Relaxed structures from a DFT study of gaseous TaI; name: tantalum monoiodide

They can include metastable forms and fragments. An ion may have rearranged or come apart. Learned potentials proposed many of the starting structures.

The neutral form of TaI (1 I and 1 Ta atoms, quintet), relaxed in ωB97X-D3(BJ):
2
pbc="F F F"
Ta 1.302 0.068 0.131
I -1.302 -0.068 -0.131

The cation of TaI (1 I and 1 Ta atoms, charge +1, quartet), relaxed in ωB97X-D3(BJ):
2
pbc="F F F"
Ta 1.244 0.049 0.085
I -1.244 -0.049 -0.085

The anion of TaI (1 I and 1 Ta atoms, charge -1, quartet), relaxed in ωB97X-D3(BJ):
2
pbc="F F F"
Ta 1.374 0.055 0.094
I -1.374 -0.055 -0.094
